Relaxed structures: amorphous W52Pt48

A learned potential made each cell by melting and quenching, and DFT then relaxed it at 0 K.

A cell of the glass, with its volume free (48 Pt and 52 W atoms), relaxed in r2SCAN:
100
Lattice="11.7227 0 0 0 11.7227 0 0 0 11.7227" pbc="T T T"
Pt 7.144 5.296 0.073
W 6.239 2.639 0.172
Pt 10.286 10.843 0.208
Pt 5.239 7.435 0.493
Pt 9.84 4.458 0.635
W 4.263 1.028 0.714
Pt 3.81 3.727 0.705
Pt 9.845 8.154 0.804
W 7.805 9.993 0.798
W 0.686 4.04 1.077
Pt 2.501 5.973 1.334
Pt 5.176 10.171 1.4
W 8.664 2.057 1.5
W 2.922 8.539 1.675
W 11.412 1.071 2.107
Pt 2.135 1.948 2.075
Pt 7.546 7.222 2.068
W 2.419 10.936 2.127
W 6.724 0.496 2.152
Pt 0.368 7.599 2.173
W 5.279 5.496 2.269
W 0.024 10.125 2.384
W 7.714 4.36 2.485
W 9.905 6.172 2.542
Pt 5.399 2.825 2.724
Pt 9.306 11.296 2.745
Pt 10.584 3.483 2.994
W 3.008 4.151 3.251
Pt 7.068 9.645 3.35
Pt 4.38 0.442 3.41
Pt 0.773 5.392 3.64
W 4.379 9.446 3.865
Pt 3.392 6.781 3.968
Pt 7.547 2.298 4.203
W 5.91 7.423 4.277
W 1.777 9.025 4.318
Pt 1.14 0.044 4.358
Pt 10.308 1.366 4.624
Pt 8.167 5.998 4.61
W 1.127 2.86 4.674
W 5.388 4.609 4.743
Pt 10.74 7.15 4.808
Pt 10.718 9.932 4.817
W 8.192 11.363 5.051
Pt 3.815 2.333 5.193
W 9.557 3.908 5.319
W 8.5 8.532 5.459
W 2.836 4.836 5.818
W 3.67 11.108 5.775
Pt 5.953 0.844 5.873
W 0.064 4.883 6.142
W 6.186 9.789 6.092
Pt 1.471 7.188 6.176
W 3.931 8.128 6.447
Pt 7.239 4.105 6.582
Pt 1.844 1.193 6.729
W 6.135 6.665 6.673
W 1.482 10.11 6.731
W 8.433 1.619 6.765
W 11.219 2.539 6.958
Pt 11.115 11.65 6.97
W 9.28 6.331 7.118
Pt 11.003 8.567 7.22
W 8.988 10.334 7.254
Pt 4.767 4.316 7.623
W 4.191 1.427 7.746
Pt 1.819 3.704 8.112
W 9.524 4.012 8.154
Pt 3 6.231 8.237
Pt 7.692 8.198 8.202
W 4.275 10.084 8.18
W 6.784 11.383 8.269
W 0.103 6.18 8.472
W 6.71 2.523 8.733
Pt 1.392 8.533 8.927
W 9.375 0.99 9.021
Pt 7.061 5.362 9.045
Pt 5.22 7.652 9.032
Pt 0.314 1.431 9.145
Pt 2.305 11.411 9.061
W 11.451 10.578 9.541
W 10.406 8.138 9.756
Pt 4.061 2.975 9.861
Pt 8.675 10.141 9.874
W 5.019 0.482 10.025
Pt 11.432 3.994 10.059
W 9.405 5.889 10.191
W 8.458 3.154 10.512
W 2.151 5.048 10.488
W 4.794 5.448 10.465
W 6.003 9.814 10.521
Pt 3.007 7.59 10.801
W 7.602 7.811 10.938
Pt 7.547 0.544 11.006
W 1.759 2.484 11.054
Pt 3.366 10.313 11.228
Pt 10.653 1.789 11.425
W 0.088 6.374 11.453
W 0.858 9.08 11.616
Pt 1.12 0.075 11.706

A cell of the glass, with its volume free (48 Pt and 52 W atoms), relaxed in r2SCAN:
100
Lattice="11.722 0 0 0 11.722 0 0 0 11.722" pbc="T T T"
Pt 6.911 2.007 0.031
W 1.59 2.844 0.261
Pt 0.7 8.51 0.416
Pt 3.3 9.773 0.508
Pt 5.846 6.291 0.581
Pt 8.256 7.552 0.591
W 10.702 3.998 0.693
W 3.539 4.837 0.847
Pt 3.035 0.599 1.043
W 0.713 11.189 0.972
W 8.225 5.039 1.291
W 9.832 11.685 1.321
W 10.76 6.475 1.444
W 10.104 9.176 1.37
W 7.361 11.623 1.836
Pt 8.781 2.388 1.868
Pt 5.917 3.94 1.918
W 6.584 9.084 1.941
Pt 11.543 1.827 2.145
W 1.75 6.92 2.141
Pt 5.361 1.355 2.258
Pt 1.134 4.354 2.406
W 4.254 7.86 2.38
Pt 3.225 2.78 2.69
W 4.364 10.599 2.843
W 1.865 9.601 2.878
W 8.825 6.792 3.246
W 10.224 4.067 3.447
W 1.811 0.418 3.462
Pt 3.58 5.369 3.473
Pt 6.221 6.26 3.511
Pt 11.123 8.523 3.63
Pt 8.628 9.768 3.623
Pt 11.08 11.181 3.629
W 7.743 3.885 3.901
W 8.821 0.905 4.124
Pt 0.028 6.089 4.058
W 6.449 11.442 4.319
Pt 5.911 8.782 4.503
Pt 4.057 1.035 4.7
Pt 2.434 7.56 4.656
Pt 11.314 1.964 4.809
W 1.961 3.221 4.879
W 4.482 3.641 5.204
W 3.571 10.005 5.333
Pt 6.57 2.08 5.471
W 0.959 9.764 5.504
Pt 9.325 5.757 5.554
W 4.787 6.79 5.876
W 9.906 8.962 5.929
W 9.186 2.988 6.007
Pt 11.572 4.421 6.114
Pt 6.736 4.909 6.075
W 1.372 0.507 6.214
Pt 7.535 10.167 6.287
Pt 2.571 5.332 6.362
Pt 10.433 11.679 6.402
W 0.177 7.236 6.47
Pt 7.624 7.544 6.503
Pt 5.271 11.599 6.928
W 3.627 1.815 7.204
Pt 2.6 8.113 7.31
W 7.888 0.826 7.442
W 5.398 8.821 7.365
Pt 1.356 2.885 7.563
Pt 4.734 4.14 7.8
W 2.783 10.871 7.836
W 9.901 7.229 8.002
W 0.116 9.713 8.003
Pt 9.644 4.631 8.134
W 7.236 3.365 8.29
Pt 9.22 10.193 8.335
W 0.956 5.489 8.436
Pt 10.062 1.952 8.466
Pt 5.99 6.379 8.465
W 0.623 0.671 8.829
W 6.417 10.79 9.136
W 5.534 1.675 9.223
W 3.462 6.14 9.164
Pt 7.503 8.352 9.223
Pt 3.835 9.035 9.499
W 0.975 7.732 9.633
W 2.895 3.633 9.692
Pt 0.185 3.442 9.862
W 8.303 0.713 10.008
Pt 3.028 0.851 10.012
Pt 1.551 10.331 10.245
Pt 10.65 5.843 10.324
W 7.927 5.877 10.266
W 5.731 4.387 10.422
W 10.045 8.308 10.413
W 8.785 3.508 10.496
Pt 10.667 10.764 10.588
Pt 10.693 1.585 11.243
W 5.756 8.675 11.208
W 1.314 5.474 11.367
Pt 8.093 10.129 11.361
Pt 3.306 7.268 11.51
W 4.381 2.507 11.642
W 5.441 11.252 11.647

A cell of the glass, with its volume free (48 Pt and 52 W atoms), relaxed in r2SCAN:
100
Lattice="11.7253 0 0 0 11.7253 0 0 0 11.7253" pbc="T T T"
W 11.122 11.521 0.185
W 4.153 9.763 0.392
W 8.543 1.294 0.49
Pt 10.813 2.634 0.483
W 2.851 6.37 0.497
Pt 3.861 3.165 0.636
W 1.592 1.662 0.669
Pt 1.284 4.298 0.815
W 6.63 8.51 0.877
W 6.563 11.268 1.216
W 3.893 0.664 1.509
Pt 10.485 5.202 1.454
W 1.462 10.532 1.522
Pt 6.294 2.254 1.598
Pt 10.794 9.205 1.564
Pt 7.804 4.632 1.706
Pt 8.751 7.283 1.761
Pt 4.905 5.115 2.147
Pt 1.313 7.798 2.06
Pt 4.429 7.786 2.332
W 9.182 11.191 2.304
W 11.434 0.989 2.541
W 8.977 2.412 2.81
W 2.365 5.538 2.966
W 4.917 10.492 2.974
W 2.31 2.812 3.052
Pt 11.43 3.599 3.276
Pt 7.436 9.313 3.264
W 6.707 6.518 3.503
W 2.246 0.23 3.561
W 7.234 0.57 3.72
Pt 4.744 1.786 3.813
W 6.601 3.745 3.892
W 9.188 5.501 3.87
Pt 9.927 8.2 3.975
Pt 2.538 9.239 3.98
W 11.622 10.396 4.024
Pt 0.133 6.335 4.151
W 4.064 4.432 4.645
Pt 9.839 0.568 4.7
W 4.965 8.403 4.855
Pt 0.544 1.68 5.194
W 1.529 4.206 5.259
Pt 4.168 11.185 5.4
Pt 8.349 2.619 5.481
Pt 2.556 6.864 5.555
W 7.632 7.785 5.619
W 0.358 8.462 5.729
Pt 6.693 10.334 5.726
Pt 10.611 4.075 5.764
W 9.402 9.907 5.863
W 3.229 2.068 5.985
W 7.799 5.188 6.071
Pt 1.647 11.005 6.107
Pt 6.022 1.242 6.151
Pt 5.306 6.277 6.176
W 10.061 6.705 6.321
Pt 5.526 3.709 6.621
W 3.322 9.184 6.909
W 8.355 0.414 6.989
W 11.124 11.494 7.001
Pt 3.15 4.468 7.509
W 0.49 5.343 7.474
W 10.319 2.162 7.628
W 1.201 2.647 7.665
Pt 5.889 8.543 7.718
Pt 10.66 8.895 7.926
W 7.42 2.71 8.13
W 5.581 11.21 8.083
Pt 9.385 4.643 8.201
Pt 8.212 7.11 8.191
Pt 1.462 7.72 8.238
Pt 3.071 0.249 8.266
W 8.166 9.766 8.264
W 6.419 5.275 8.535
Pt 3.978 6.834 8.525
W 4.794 2.335 8.755
W 1.07 10.209 8.912
W 10.751 6.648 9.314
Pt 9.896 11.572 9.365
W 3.703 9.362 9.46
W 7.371 0.473 9.733
Pt 0.478 1.061 9.678
W 11.616 3.895 9.731
W 1.86 5.668 9.902
Pt 9.215 2.617 10.062
Pt 2.401 2.874 10.083
Pt 4.38 4.678 10.196
W 6.225 9.7 10.305
Pt 10.84 9.069 10.584
W 6.462 2.878 10.688
Pt 4.969 0.406 10.796
Pt 8.393 7.776 10.771
W 9.334 5.113 10.928
W 2.431 11.459 10.891
Pt 4.819 7.352 11.009
Pt 6.794 5.569 11.118
Pt 1.736 8.751 11.205
Pt 8.628 10.346 11.481
W 0.039 6.724 11.634

A cell of the glass, with its volume free (48 Pt and 52 W atoms), relaxed in r2SCAN:
100
Lattice="11.7139 0 0 0 11.7139 0 0 0 11.7139" pbc="T T T"
Pt 0.398 11.419 0.237
W 5.982 0.75 0.288
Pt 11.284 2.507 0.41
Pt 5.15 9.658 0.434
W 8.39 2.767 0.506
Pt 9.518 7.408 0.63
Pt 1.429 4.646 0.753
W 3.717 2.579 0.931
Pt 3.395 7.605 0.969
Pt 10.067 4.844 1.116
Pt 3.297 11.554 1.144
W 4.103 5.133 1.184
W 0.77 7.248 1.224
W 7.65 10.201 1.218
Pt 6.234 7.091 1.368
Pt 10.242 9.927 1.419
Pt 1.115 9.67 2.145
Pt 7.449 4.796 2.179
Pt 10.448 0.688 2.305
W 7.843 0.913 2.341
W 1.313 1.498 2.311
W 5.813 2.563 2.404
W 5.506 11.277 2.66
W 0.03 3.643 2.923
Pt 8.695 8.393 3.063
Pt 9.224 2.987 3.215
W 2.841 3.637 3.17
Pt 3.495 9.61 3.232
Pt 1.335 5.837 3.426
W 4.06 6.964 3.386
W 6.06 8.781 3.408
Pt 3.595 1.057 3.576
W 9.543 5.854 3.644
Pt 11.353 7.956 3.597
Pt 5.315 4.791 3.783
W 10.577 10.507 4.013
Pt 7.92 10.743 4.15
W 7.134 6.557 4.428
Pt 1.393 11.13 4.384
W 11.455 1.652 4.654
Pt 6.401 1.198 4.761
Pt 2.116 7.935 4.939
Pt 7.483 3.69 5.179
W 5.007 10.686 5.236
W 4.457 2.898 5.354
W 9.063 1.27 5.479
Pt 1.23 3.86 5.473
Pt 10.253 4.081 5.475
Pt 3.327 5.515 5.639
W 9.494 7.832 5.661
W 11.623 6.423 5.842
W 2.265 1.352 5.879
W 7.076 8.961 5.929
W 4.656 7.923 5.98
W 0.153 9.216 6.166
Pt 9.37 10.504 6.391
W 5.746 5.157 6.574
Pt 2.732 10.236 6.56
W 8.408 5.849 6.704
W 0.176 0.042 6.902
Pt 6.933 11.674 7.238
Pt 4.412 0.663 7.256
W 11.665 2.564 7.393
W 6.025 2.712 7.454
Pt 8.681 2.779 7.497
W 3.174 3.321 7.647
W 2.272 7.757 7.559
W 5.175 9.695 7.88
W 1.364 5.269 8.098
Pt 6.404 7.212 8.141
Pt 10.414 4.84 8.15
Pt 3.97 5.952 8.315
W 11.452 7.44 8.309
W 8.038 9.317 8.353
W 2.168 0.913 8.556
Pt 10.798 9.995 8.638
W 9.089 0.328 8.734
Pt 7.35 4.594 9.05
W 1.642 9.81 8.988
Pt 8.93 6.897 9.215
Pt 11.402 0.853 9.648
Pt 4.511 2.006 9.738
W 7.219 1.785 9.774
W 0.655 3.443 9.817
W 9.641 2.942 9.931
Pt 4.056 8.361 9.885
W 6.697 10.856 10.033
Pt 3.924 11.126 10.029
Pt 3.161 4.228 10.37
W 1.865 6.636 10.443
W 11.178 5.816 10.569
Pt 5.293 6.062 10.661
W 6.854 8.197 10.69
Pt 9.103 9.571 10.685
W 11.524 8.564 10.889
Pt 2.017 1.576 11.078
W 7.826 5.672 11.379
W 2.226 9.542 11.432
W 9.171 0.394 11.522
Pt 5.998 3.595 11.494

A cell of the glass, with its volume free (48 Pt and 52 W atoms), relaxed in r2SCAN:
100
Lattice="11.7331 0 0 0 11.7331 0 0 0 11.7331" pbc="T T T"
Pt 7.766 2.569 0.126
W 0.646 0.371 0.203
W 10.373 2.106 0.186
Pt 1.385 9.407 0.178
Pt 2.844 6.891 0.42
Pt 3.284 11.452 0.562
Pt 5.237 1.609 0.81
W 7.846 0.121 1.008
W 10.81 9.373 1.043
Pt 5.362 7.621 1.332
Pt 10.931 4.575 1.43
Pt 7.747 6.497 1.375
W 5.702 10.466 1.39
W 1.877 4.89 1.699
Pt 8.168 9.179 1.785
W 2.737 2.032 1.852
W 6.928 4.179 1.906
W 3.365 9.106 1.851
Pt 10.211 0.117 1.976
Pt 0.974 7.586 2.281
W 10.08 7.167 2.396
Pt 4.489 4.13 2.506
W 0.236 2.153 2.584
Pt 9.045 2.652 2.6
W 0.996 11.026 2.802
W 6.644 1.345 2.962
W 3.519 6.551 3.154
Pt 3.748 11.291 3.298
W 8.777 5.198 3.612
W 6.053 6.299 3.649
Pt 10.285 9.67 3.604
W 5.617 9.098 3.69
W 0.093 5.394 3.83
W 7.755 10.866 3.825
Pt 2.287 3.811 4.064
Pt 8.247 7.887 4.242
W 2.416 8.93 4.227
W 10.49 0.756 4.424
Pt 4.548 1.933 4.436
W 1.888 1.161 4.469
Pt 6.554 3.785 4.568
Pt 10.354 3.389 4.835
W 11.556 7.797 4.85
Pt 8.073 1.53 5.261
Pt 2.213 6.395 5.333
W 5.685 11.468 5.273
W 0.43 10.687 5.366
W 4.423 8.034 5.816
W 4.76 5.278 5.861
Pt 3.208 10.736 5.933
Pt 9.99 5.957 6.009
W 7.184 6.335 6.111
Pt 9.414 10.677 6.076
Pt 6.993 9.295 6.218
Pt 0.927 4.366 6.27
Pt 0.173 1.702 6.444
Pt 3.086 2.706 6.542
W 8.262 3.893 6.653
W 1.633 8.562 6.817
W 5.833 2.625 7.023
Pt 10.525 8.297 7.269
W 7.092 0.397 7.402
W 10.584 3.729 7.633
W 1.991 0.452 7.721
Pt 9.594 1.241 7.772
Pt 3.346 6.492 7.84
W 5.78 7.51 7.938
W 4.528 0.414 8.043
Pt 11.681 10.632 8.002
W 0.454 6.231 8.093
W 3.754 9.494 8.195
Pt 6.412 4.926 8.354
W 1.411 3.109 8.641
Pt 8.214 8 8.637
Pt 6.31 10.018 8.728
W 9.18 10.337 8.708
Pt 3.912 3.933 8.796
W 9.822 6.04 8.857
W 8.368 3.238 9.238
W 11.636 1.248 9.554
Pt 1.957 8.01 9.604
W 5.801 2.475 9.83
W 2.139 10.786 9.838
Pt 7.896 0.671 9.938
W 11.113 8.769 9.89
W 2.987 1.629 10.123
Pt 11.09 3.983 10.181
Pt 1.855 5.267 10.158
W 4.371 6.187 10.249
W 5.282 11.644 10.488
Pt 6.542 7.456 10.602
Pt 4.292 9.103 10.906
Pt 7.5 9.902 11.048
Pt 9.996 11.177 11.031
Pt 6.414 4.818 11.106
Pt 9.028 5.104 11.271
W 9.277 7.754 11.282
W 11.641 6.607 11.468
Pt 3.918 3.833 11.557
W 1.283 3.01 11.697
